Relaxed structures from a DFT study of these cases:
- an O vacancy with added H near the interface of amorphous Al2O3 on amorphous InGaZnO4
- an O vacancy near the interface of amorphous Al2O3 on amorphous InGaZnO4

They can include metastable forms and reference structures, such as a clean host or a free molecule. Learned potentials proposed many of the starting structures, and made any amorphous part.

A periodic cell (Al52Ga20HIn20O157Zn20, charge +3), relaxed in r2SCAN:
270
Lattice="11 0 0 0 11 0 0 0 25.6374" pbc="T T T"
Al 0.396 1.091 0.044
O 7.503 9.62 0.21
O 0.006 10.111 0.179
O 5.655 7.312 0.379
Ga 8.464 3.607 0.463
In 2.619 3.95 0.544
Zn 3.556 0.558 0.586
Zn 6.753 0.311 0.657
O 1.454 7.67 0.9
Ga 5.711 5.416 0.953
In 3.652 7.594 1.105
In 9.278 9.141 1.139
O 5.883 3.395 1.153
O 8.824 5.258 1.176
O 3.855 5.454 1.245
In 10.791 6.253 1.287
Zn 1.361 9.577 1.509
O 3.275 9.818 1.5
O 3.251 2.212 1.655
O 9.307 2.577 1.729
O 0.56 1.076 1.848
O 1.025 4.71 2.05
Zn 0.147 3.007 2.068
O 5.635 0.383 2.284
Ga 5.606 2.216 2.506
O 8.767 10.662 2.511
O 9.572 7.561 2.622
O 6.328 5.738 2.786
Zn 8.336 5.842 3.031
Ga 10.38 0.348 3.062
O 4.307 7.786 3.084
Ga 2.793 2.07 3.435
O 0.408 9.738 3.355
In 4.199 9.975 3.444
Zn 8.767 2.867 3.578
O 1.051 6.828 3.645
O 7.036 2.136 3.724
O 4.511 2.805 3.907
Zn 4.999 4.805 3.927
Ga 1.363 4.993 3.93
O 1.349 3.057 4.001
Ga 10.717 8.065 3.995
In 7.36 0.009 4.157
O 2.874 0.45 4.228
O 9.325 4.561 4.252
Zn 2.882 7.184 4.271
In 6.031 7.449 4.324
O 5.969 9.514 4.43
O 10.053 1.468 4.494
O 3.188 5.225 4.55
O 7.905 6.942 5.024
Zn 1.533 10.214 4.976
O 2.929 8.899 5.103
Ga 5.713 2.519 5.462
O 6.185 4.326 5.473
O 8.725 10.087 5.498
Zn 0.117 3.015 5.609
O 0.874 4.966 5.839
O 10.665 8.193 5.792
O 6.646 1.032 5.957
In 8.283 5.032 5.974
O 5.008 6.875 6.101
In 9.765 0.574 6.482
In 2.815 4.196 6.459
O 4.157 2.449 6.58
In 8.668 8.28 6.623
Zn 0.287 6.575 6.737
O 0.813 10.781 6.701
In 3.843 8.361 6.915
Zn 2.76 0.999 7.013
O 9.75 2.671 7.022
O 1.509 2.598 7.065
O 4.164 10.467 7.267
Zn 5.669 5.468 7.354
O 9.412 6.33 7.381
O 1.733 7.712 7.604
In 6.356 10.881 7.644
O 7.414 4.455 7.781
O 7.022 8.866 7.803
Ga 0.797 9.328 7.875
O 8.437 0.441 8.139
O 4.034 4.588 8.095
In 8.084 2.572 8.488
Ga 4.423 2.742 8.54
O 6.078 1.895 8.644
O 10.114 9.065 8.652
In 0.244 3.054 8.754
Zn 8.532 5.535 9.018
O 4.175 8.372 9.011
O 3.293 1.227 9.068
Ga 3.856 10.282 9.163
O 5.958 6.151 9.258
O 1.95 9.807 9.315
O 10.922 1.147 9.542
O 9.423 3.818 9.634
Zn 2.265 7.653 9.58
In 6.275 8.187 9.638
O 5.635 10.439 9.843
O 1.722 3.884 9.954
In 9.355 10.909 9.979
Zn 1.627 0.552 10.09
O 8.341 7.064 10.241
Ga 10.005 7.908 10.172
Ga 4.696 5.284 10.265
O 4.575 3.41 10.374
O 0.519 6.94 10.399
Zn 6.097 1.318 10.56
O 8.054 1.483 10.594
O 3.215 6.4 10.726
Ga 2.906 2.988 11.153
O 9.777 9.377 11.345
In 1.265 5.316 11.553
O 2.196 1.39 11.693
In 9.186 2.833 11.671
O 3.372 9.293 11.806
Zn 7.549 6.21 11.917
O 5.881 8.482 11.88
O 5.455 5.905 11.995
Ga 4.219 7.46 11.964
O 0.002 3.605 12.148
Zn 4.965 10.337 12.25
O 5.233 1.224 12.267
O 2.871 4.215 12.504
O 8.16 4.499 12.466
O 10.12 1.087 12.818
Ga 0.95 1.287 13.028
Ga 9.824 8.909 13.144
O 8.323 7.716 13.21
Ga 2.294 9.07 13.287
Zn 4.401 4.856 13.401
O 0.576 8.217 13.421
O 3.244 7.297 13.509
Ga 6.694 8.432 13.603
Ga 5.933 2.014 13.729
O 0.644 5.505 13.654
O 7.785 2.153 13.882
Al 0.029 3.905 13.886
O 1.556 10.739 13.851
O 5.88 3.813 14.094
Al 7.773 4.017 14.12
O 6.184 10.135 14.054
O 1.033 2.537 14.375
Al 0.714 6.901 14.616
O 9.601 9.848 14.7
In 9.288 0.949 14.804
O 9.526 3.836 14.867
O 5.746 7.578 15.092
O 3.158 9.204 15.109
O 7.469 5.529 15.154
Al 3.616 7.456 15.319
O 5.302 1.437 15.444
O 4.159 5.662 15.395
Al 1.971 10.423 15.542
O 10.315 7.137 15.636
Al 6.094 10.877 15.636
O 1.989 6.675 15.774
O 3.093 3.323 15.905
Al 5.837 5.703 15.916
Al 8.771 6.391 16.021
Al 1.434 2.392 16.13
Al 2.512 4.976 16.148
O 7.726 0.173 16.205
Al 9.988 8.863 16.182
O 8.281 8.148 16.334
O 2.354 0.882 16.374
O 10.564 1.74 16.446
O 0.656 9.59 16.382
Al 4.648 2.781 16.481
O 0.739 4.107 16.497
Al 6.572 8.233 16.544
Al 9.891 3.46 16.672
O 5.778 4.16 16.904
O 5.604 9.675 16.898
O 8.073 2.666 17.113
O 8.934 5.049 17.209
O 3.904 7.639 17.326
O 6.534 6.734 17.492
Al 7.374 4.151 17.627
Al 7.78 1.056 17.71
O 2.616 5.099 17.922
O 4.36 1.988 18.039
Al 4.264 9.214 17.966
O 2.824 10.145 18.038
Al 1.088 9.506 18.111
Al 2.809 1.008 18.204
O 1.515 2.295 18.232
O 10.188 8.824 18.196
Al 2.764 6.764 18.368
O 10.258 3.326 18.549
Al 1.122 4.153 18.482
O 9.161 0.605 18.646
Al 10.798 1.584 18.716
O 1.433 7.865 18.658
O 6.455 0.533 18.811
O 0.128 5.612 18.839
O 0.503 10.902 19.029
Al 7.356 7.182 19.08
O 7.584 9.063 19.104
Al 9.455 4.929 19.211
Al 10.743 7.287 19.177
Al 9.216 9.924 19.18
O 7.593 4.512 19.309
O 8.992 6.739 19.276
Al 5.14 1.529 19.607
O 4.848 9.135 19.761
O 3.552 0.684 19.962
O 3.477 6.538 20.001
Al 6.404 10.098 20.006
O 6.142 6.498 20.198
O 1.741 4.096 20.307
O 5.985 2.88 20.485
O 0.183 1.697 20.631
Al 6.384 4.681 20.619
Al 4.758 7.41 20.862
O 1.688 9.689 20.894
O 9.578 10.26 20.921
Al 0.34 10.929 20.904
O 9.771 4.72 20.96
O 10.991 7.469 20.953
Al 3.409 10.212 21.009
Al 2.825 5.275 21.053
O 5.902 0.408 21.176
Al 1.073 2.936 21.455
O 7.089 9.134 21.566
Al 6.77 1.892 21.814
O 4.217 4.478 21.751
Al 10.987 5.793 21.776
Al 1.482 8.104 21.785
O 3.537 8.493 21.826
O 1.771 6.276 22.094
O 7.2 4.945 22.201
O 8.34 2.587 22.294
H 6.482 9.016 22.323
Al 8.439 10.079 22.287
O 2.452 2.289 22.451
Al 8.897 4.337 22.48
O 5.214 6.916 22.635
O 0.692 0.029 22.716
O 0.401 4.019 22.667
O 3.714 10.93 22.711
Al 3.965 3.166 22.872
O 7.513 0.398 23.117
O 5.514 2.201 23.074
O 9.752 6.015 23.084
Al 2.224 0.722 23.271
Al 4.241 8.17 23.418
O 9.379 9.188 23.44
Al 5.395 0.226 23.452
Al 6.44 5.916 23.461
O 0.907 8.462 23.518
Al 8.647 1.782 23.902
Al 9.225 7.443 23.925
O 5.503 9.363 23.893
O 7.47 7.28 24.031
Al 10.901 10 23.992
O 9.342 3.701 24.322
Al 0.104 4.131 24.373
O 10.048 0.903 24.467
O 3.928 3.372 24.618
O 3.191 7.584 24.619
O 6.241 4.774 24.803
Al 1.454 7.291 24.763
O 2.002 0.617 24.978
Al 5.684 2.864 25.011
O 0.924 5.581 24.989
O 5.204 0.885 25.143
Al 6.563 8.425 25.053
O 7.465 2.195 25.213
O 0.758 2.936 25.509
O 9.935 7.583 25.497

A periodic cell (Al52Ga20HIn20O157Zn20, charge +3), relaxed in HSE06:
270
Lattice="11 0 0 0 11 0 0 0 25.6374" pbc="T T T"
Al 0.384 1.087 0.016
O 7.499 9.586 0.222
O 10.987 10.106 0.159
Ga 8.482 3.607 0.447
O 5.653 7.291 0.36
In 2.62 3.946 0.527
Zn 3.548 0.569 0.589
Zn 6.686 0.24 0.653
Ga 5.688 5.41 0.949
O 1.451 7.662 0.884
In 3.652 7.597 1.071
In 9.274 9.129 1.136
O 5.852 3.391 1.156
O 8.839 5.253 1.157
O 3.834 5.461 1.214
In 10.794 6.243 1.26
Zn 1.357 9.574 1.48
O 3.269 9.807 1.479
O 3.2 2.224 1.645
O 9.307 2.589 1.726
O 0.535 1.063 1.818
Zn 0.158 2.997 2.039
O 1.015 4.709 2.043
O 5.568 0.388 2.246
Ga 5.625 2.203 2.503
O 8.776 10.622 2.533
O 9.591 7.545 2.601
O 6.314 5.738 2.78
Zn 8.33 5.827 3.003
Ga 10.383 0.334 3.051
O 4.301 7.786 3.054
O 0.417 9.731 3.344
Ga 2.798 2.063 3.428
In 4.194 9.97 3.411
Zn 8.77 2.838 3.578
O 1.069 6.816 3.648
O 7.045 2.076 3.711
O 4.522 2.779 3.897
Zn 5.008 4.781 3.933
Ga 1.381 4.983 3.918
O 1.361 3.054 4.001
Ga 10.736 8.052 3.965
O 2.873 0.433 4.192
In 7.378 10.988 4.178
O 9.273 4.548 4.253
Zn 2.895 7.178 4.25
In 6.013 7.452 4.3
O 5.979 9.508 4.349
O 10.064 1.445 4.491
O 3.197 5.211 4.551
O 7.873 6.949 5.016
Zn 1.546 10.198 4.97
O 2.948 8.89 5.096
Ga 5.7 2.495 5.466
O 6.186 4.293 5.468
O 8.71 10.095 5.537
Zn 0.127 3.017 5.613
O 0.887 4.964 5.829
O 10.64 8.183 5.755
O 6.63 1.012 5.96
In 8.247 5.051 5.954
O 5.02 6.895 6.094
In 2.814 4.181 6.447
In 9.782 0.564 6.486
O 4.157 2.439 6.581
In 8.655 8.265 6.591
Zn 0.286 6.586 6.707
O 0.816 10.765 6.699
In 3.843 8.366 6.904
Zn 2.776 1.004 7.03
O 9.773 2.639 7.032
O 1.516 2.602 7.074
O 9.403 6.34 7.349
O 4.184 10.461 7.256
Zn 5.657 5.475 7.366
O 1.729 7.73 7.601
In 6.386 10.88 7.656
O 7.427 4.462 7.767
O 7.057 8.871 7.817
Ga 0.815 9.345 7.904
O 8.455 0.456 8.147
O 4.029 4.576 8.061
In 8.096 2.58 8.474
Ga 4.439 2.752 8.545
O 6.098 1.913 8.658
O 10.147 9.086 8.693
In 0.253 3.028 8.758
Zn 8.567 5.535 8.994
O 4.187 8.375 8.988
O 3.317 1.228 9.069
Ga 3.88 10.284 9.138
O 5.952 6.156 9.272
O 1.986 9.816 9.323
O 10.956 1.136 9.566
O 9.432 3.801 9.619
Zn 2.277 7.647 9.571
In 6.269 8.186 9.623
O 5.658 10.432 9.807
O 1.695 3.894 9.962
In 9.382 10.91 9.973
Zn 1.665 0.552 10.118
O 8.367 7.045 10.243
Ga 10.013 7.919 10.193
Ga 4.712 5.302 10.311
O 4.553 3.439 10.369
O 0.527 6.952 10.42
Zn 6.141 1.282 10.562
O 8.094 1.471 10.607
O 3.235 6.426 10.737
Ga 2.89 3.018 11.149
O 9.764 9.384 11.363
In 1.25 5.326 11.558
O 2.201 1.422 11.715
In 9.2 2.838 11.668
Zn 7.573 6.203 11.92
O 5.876 8.489 11.877
O 3.374 9.307 11.857
O 5.46 5.921 12.019
Ga 4.215 7.479 11.985
O 10.99 3.633 12.155
O 5.282 1.221 12.275
Zn 4.954 10.347 12.312
O 2.865 4.25 12.491
O 8.155 4.478 12.471
O 10.139 1.124 12.857
Ga 0.968 1.304 13.06
O 8.317 7.719 13.213
Ga 9.817 8.907 13.157
Ga 2.287 9.073 13.323
Zn 4.395 4.864 13.41
O 0.571 8.228 13.445
O 3.243 7.303 13.53
Ga 6.685 8.424 13.598
Ga 5.944 2.022 13.746
O 0.63 5.52 13.653
O 7.788 2.158 13.921
Al 0.023 3.919 13.891
O 1.561 10.751 13.88
O 5.879 3.82 14.103
Al 7.781 4.012 14.129
O 6.176 10.119 14.075
O 1.049 2.573 14.385
Al 0.71 6.903 14.627
O 9.59 9.846 14.712
In 9.292 0.946 14.81
O 9.531 3.864 14.882
O 5.748 7.56 15.081
O 3.134 9.196 15.136
O 7.473 5.52 15.162
Al 3.6 7.448 15.336
O 5.3 1.432 15.449
O 4.149 5.659 15.409
O 10.309 7.14 15.642
Al 1.96 10.425 15.572
Al 6.098 10.876 15.649
O 1.979 6.662 15.786
O 3.089 3.324 15.928
Al 5.834 5.681 15.899
Al 8.773 6.38 16.022
Al 1.421 2.397 16.141
O 7.73 0.182 16.201
Al 2.51 4.973 16.171
Al 9.976 8.859 16.192
O 8.272 8.13 16.347
O 2.348 0.891 16.384
O 10.554 1.749 16.424
O 0.637 9.598 16.402
Al 4.644 2.774 16.488
O 0.739 4.105 16.528
Al 6.558 8.217 16.532
Al 9.888 3.458 16.683
O 5.778 4.148 16.897
O 5.598 9.66 16.892
O 8.077 2.676 17.132
O 8.933 5.052 17.223
O 3.893 7.643 17.327
O 6.514 6.715 17.478
Al 7.368 4.16 17.628
Al 7.789 1.06 17.704
O 2.608 5.104 17.941
O 4.356 1.991 18.045
Al 4.249 9.22 17.96
O 2.805 10.15 18.035
Al 1.073 9.503 18.129
Al 2.813 1.014 18.209
O 10.184 8.816 18.208
O 1.5 2.278 18.251
Al 2.766 6.767 18.377
Al 1.114 4.15 18.49
O 10.252 3.322 18.562
O 9.156 0.609 18.656
O 1.432 7.862 18.672
O 6.448 0.526 18.763
Al 10.794 1.584 18.758
O 0.123 5.607 18.861
Al 7.359 7.154 19.027
O 7.589 9.045 19.085
O 0.464 10.881 19.057
Al 9.448 4.932 19.217
Al 10.741 7.284 19.185
Al 9.229 9.931 19.198
O 7.557 4.564 19.304
O 8.993 6.74 19.283
Al 5.159 1.519 19.599
O 4.841 9.145 19.744
O 3.569 0.677 19.955
O 3.508 6.535 19.997
Al 6.407 10.096 19.96
O 6.185 6.569 20.241
O 1.752 4.09 20.305
O 5.992 2.885 20.472
O 0.188 1.692 20.648
Al 6.364 4.692 20.637
Al 4.754 7.437 20.878
O 1.69 9.692 20.903
O 9.556 10.275 20.948
Al 0.328 10.921 20.927
O 9.753 4.716 20.964
Al 2.834 5.276 21.043
O 10.978 7.472 20.957
Al 3.418 10.213 21.006
O 5.954 0.412 21.123
Al 1.086 2.936 21.455
H 7.263 8.237 21.462
O 7.05 9.17 21.564
O 4.23 4.473 21.733
Al 6.756 1.895 21.808
Al 10.984 5.787 21.768
Al 1.474 8.103 21.782
O 3.543 8.503 21.825
O 1.771 6.281 22.064
O 7.186 4.951 22.211
O 8.323 2.585 22.294
Al 8.389 10.097 22.312
O 2.455 2.285 22.448
Al 8.882 4.339 22.483
O 5.201 6.916 22.647
O 0.695 0.02 22.726
O 0.417 4.034 22.651
O 3.732 10.938 22.698
Al 3.971 3.161 22.861
O 7.469 0.401 23.137
O 5.502 2.193 23.058
O 9.745 6.017 23.073
Al 2.234 0.714 23.266
Al 4.254 8.196 23.422
O 9.355 9.183 23.429
Al 5.405 0.2 23.477
Al 6.417 5.914 23.477
O 0.885 8.449 23.508
Al 8.629 1.794 23.9
Al 9.223 7.439 23.927
O 7.467 7.277 24.01
O 5.438 9.389 24.005
Al 10.885 9.986 23.981
O 9.351 3.707 24.3
Al 0.108 4.133 24.352
O 10.027 0.906 24.451
O 3.927 3.381 24.602
O 3.178 7.59 24.597
O 6.23 4.772 24.81
Al 1.451 7.289 24.75
O 1.997 0.616 24.968
Al 5.679 2.866 25.012
O 0.915 5.583 24.975
Al 6.55 8.416 25.036
O 5.203 0.914 25.142
O 7.461 2.234 25.2
O 0.756 2.939 25.487
O 9.929 7.584 25.492

A periodic cell (Al52Ga20HIn20O157Zn20, charge +3), relaxed in HSE06:
270
Lattice="11 0 0 0 11 0 0 0 25.6374" pbc="T T T"
Al 0.391 1.106 0.028
O 0.001 10.126 0.166
O 7.502 9.592 0.253
Ga 8.49 3.618 0.415
O 5.644 7.301 0.374
In 2.625 3.957 0.523
Zn 3.584 0.577 0.597
Zn 6.713 0.267 0.656
Ga 5.693 5.417 0.944
O 1.451 7.679 0.914
O 8.851 5.26 1.147
In 3.647 7.601 1.08
In 9.29 9.139 1.128
O 5.871 3.392 1.152
O 3.84 5.461 1.235
In 10.794 6.252 1.256
Zn 1.365 9.595 1.486
O 3.274 9.83 1.501
O 3.233 2.241 1.655
O 9.302 2.603 1.714
O 0.539 1.091 1.83
Zn 0.147 3.027 2.028
O 1.019 4.731 2.053
O 5.596 0.398 2.268
Ga 5.605 2.22 2.499
O 8.77 10.642 2.526
O 9.589 7.559 2.598
O 6.314 5.752 2.778
Ga 10.373 0.356 3.043
Zn 8.328 5.837 2.982
O 4.287 7.797 3.066
O 0.407 9.752 3.349
Ga 2.792 2.08 3.428
In 4.183 9.984 3.427
Zn 8.756 2.859 3.557
O 7.026 2.115 3.725
O 1.059 6.831 3.683
O 4.514 2.802 3.905
Zn 4.987 4.803 3.913
Ga 1.374 4.998 3.927
O 1.357 3.071 3.996
Ga 10.726 8.073 3.968
In 7.351 0.01 4.155
O 2.874 0.462 4.224
O 9.269 4.565 4.242
Zn 2.886 7.196 4.269
In 6.007 7.467 4.287
O 5.961 9.525 4.375
O 10.052 1.466 4.485
O 3.187 5.225 4.569
O 7.861 6.968 5.013
Zn 1.53 10.225 4.97
O 2.932 8.916 5.105
Ga 5.712 2.526 5.453
O 6.169 4.335 5.463
O 8.682 10.105 5.513
Zn 0.125 3.009 5.591
O 0.876 4.964 5.845
O 10.621 8.202 5.763
In 8.245 5.069 5.939
O 6.633 1.042 5.967
O 5.003 6.922 6.081
In 9.754 0.569 6.46
In 2.808 4.198 6.461
O 4.177 2.477 6.596
In 8.63 8.281 6.576
Zn 0.266 6.593 6.697
O 0.777 10.773 6.694
In 3.838 8.389 6.906
Zn 2.8 1.019 7.002
O 1.526 2.589 7.043
O 9.776 2.643 7.023
Zn 5.656 5.486 7.315
O 9.382 6.356 7.343
O 4.177 10.486 7.261
O 1.713 7.736 7.593
O 7.42 4.455 7.744
In 6.374 10.899 7.654
O 7.051 8.896 7.821
Ga 0.786 9.345 7.88
O 8.447 0.468 8.137
O 4.032 4.606 8.086
In 8.082 2.582 8.459
Ga 4.44 2.753 8.547
O 6.093 1.918 8.685
In 0.232 3.025 8.706
O 10.128 9.102 8.704
Zn 8.534 5.546 8.976
O 4.176 8.398 8.99
O 3.296 1.244 9.071
Ga 3.868 10.306 9.147
O 5.952 6.184 9.217
O 1.965 9.822 9.302
O 10.912 1.18 9.622
O 9.416 3.809 9.594
Zn 2.25 7.672 9.557
In 6.264 8.206 9.624
O 5.646 10.45 9.815
O 1.652 3.921 9.899
In 9.36 10.899 9.961
Zn 1.623 0.54 10.1
Ga 4.66 5.317 10.182
O 8.347 7.042 10.241
Ga 9.982 7.929 10.199
O 4.512 3.45 10.363
O 0.506 6.979 10.419
Zn 6.133 1.286 10.595
O 8.085 1.458 10.617
O 3.213 6.435 10.698
Ga 2.821 3.01 11.072
O 9.736 9.385 11.378
In 1.205 5.353 11.533
In 9.254 2.83 11.593
O 2.173 1.413 11.688
O 5.437 5.914 11.938
Zn 7.544 6.175 11.903
Ga 4.215 7.503 11.932
O 5.876 8.497 11.884
O 3.374 9.323 11.858
O 0 3.657 12.141
O 5.297 1.235 12.329
O 2.75 4.209 12.44
O 8.163 4.44 12.438
Zn 4.96 10.352 12.369
O 10.132 1.16 12.889
Ga 0.974 1.282 13.061
Zn 4.268 4.908 13.219
O 8.299 7.675 13.21
Ga 9.785 8.88 13.172
Ga 2.268 9.036 13.309
O 3.227 7.267 13.464
O 0.541 8.215 13.476
Ga 6.679 8.398 13.626
O 0.634 5.53 13.675
Ga 5.93 2.025 13.819
Al 0.089 3.907 13.878
O 1.568 10.73 13.867
O 7.752 2.178 14.024
O 5.806 3.891 14.071
Al 7.951 3.978 14.105
O 6.221 10.103 14.107
O 1.096 2.557 14.377
Al 0.668 6.899 14.683
O 9.536 9.838 14.716
In 9.303 0.945 14.844
O 9.606 3.835 14.871
O 5.674 7.452 14.989
O 3.13 9.147 15.11
O 7.506 5.409 15.164
O 4.066 5.568 15.284
Al 3.627 7.39 15.27
Al 5.75 5.141 15.41
O 5.317 1.353 15.489
Al 1.968 10.391 15.557
O 10.239 7.147 15.672
Al 6.188 10.797 15.713
O 1.985 6.662 15.797
O 3.077 3.271 15.961
Al 1.414 2.367 16.147
Al 8.688 6.408 16.098
Al 2.503 4.942 16.163
Al 9.909 8.861 16.209
O 7.784 0.211 16.315
O 8.13 8.135 16.32
O 2.341 0.854 16.396
O 10.561 1.764 16.411
O 0.615 9.598 16.371
Al 4.585 2.641 16.537
O 0.765 4.097 16.544
Al 6.384 7.914 16.548
Al 9.893 3.467 16.703
O 5.734 4.007 16.798
O 5.678 9.54 16.916
O 8.083 2.774 17.166
O 8.983 5.066 17.245
O 4.001 7.606 17.314
O 6.667 6.468 17.52
Al 7.307 4.292 17.555
Al 7.796 1.172 17.787
O 2.653 5.105 17.936
Al 4.289 9.201 17.984
H 7.607 9.547 18.007
O 2.812 10.111 18.03
O 4.316 1.942 18.101
Al 1.074 9.474 18.088
Al 2.8 0.969 18.236
O 10.183 8.818 18.174
O 1.502 2.246 18.271
Al 2.815 6.774 18.37
Al 1.163 4.163 18.496
O 10.303 3.349 18.582
O 1.447 7.85 18.628
O 9.192 0.798 18.739
O 6.441 0.587 18.797
Al 10.828 1.635 18.836
O 0.169 5.618 18.878
O 7.781 9.412 18.948
O 0.375 10.812 19.081
Al 9.523 4.918 19.215
Al 7.339 6.512 19.152
Al 10.746 7.295 19.181
Al 9.489 10.123 19.219
O 7.479 4.657 19.299
O 9.012 6.737 19.309
Al 5.127 1.485 19.657
O 4.91 9.133 19.708
O 3.507 0.658 19.984
O 3.503 6.63 20.021
Al 6.463 10.114 20.041
O 1.817 4.111 20.311
O 6.046 6.409 20.29
O 6.002 2.854 20.479
O 0.285 1.694 20.668
Al 6.145 4.625 20.779
O 0.012 7.465 20.949
Al 4.832 7.529 20.902
O 1.709 9.699 20.942
O 9.762 4.699 20.967
Al 2.876 5.338 21.036
O 9.639 10.308 21
Al 0.37 10.93 21.013
Al 3.43 10.241 21.082
O 5.839 0.446 21.15
O 7.078 9.155 21.378
Al 1.153 2.964 21.472
O 4.309 4.475 21.668
Al 6.77 1.861 21.82
Al 10.998 5.787 21.774
Al 1.478 8.107 21.799
O 3.609 8.557 21.852
O 1.801 6.292 22.087
O 7.167 4.919 22.241
Al 8.319 9.967 22.225
O 8.342 2.563 22.285
O 2.508 2.32 22.469
Al 8.866 4.328 22.478
O 0.461 4.056 22.651
O 5.189 6.898 22.7
O 0.743 0.061 22.782
O 3.743 10.969 22.757
Al 4.02 3.189 22.866
O 7.453 0.378 23.102
O 5.547 2.252 23.082
O 9.755 6.019 23.069
Al 2.271 0.762 23.323
O 9.333 9.196 23.432
Al 5.448 0.176 23.475
Al 6.45 5.937 23.498
Al 4.273 8.195 23.456
O 0.865 8.471 23.506
Al 8.621 1.741 23.876
Al 9.235 7.454 23.911
O 5.458 9.388 24.031
Al 10.845 10.024 23.98
O 7.492 7.269 24.07
O 9.36 3.72 24.284
Al 0.108 4.165 24.346
O 10.032 0.897 24.46
O 3.949 3.426 24.6
O 3.154 7.636 24.617
O 6.266 4.782 24.83
Al 1.422 7.332 24.77
O 2.022 0.673 25.019
Al 5.706 2.873 25.001
O 0.922 5.607 24.985
O 5.225 0.923 25.139
Al 6.565 8.419 25.058
O 7.483 2.22 25.192
O 0.751 2.967 25.49
O 9.972 7.602 25.475
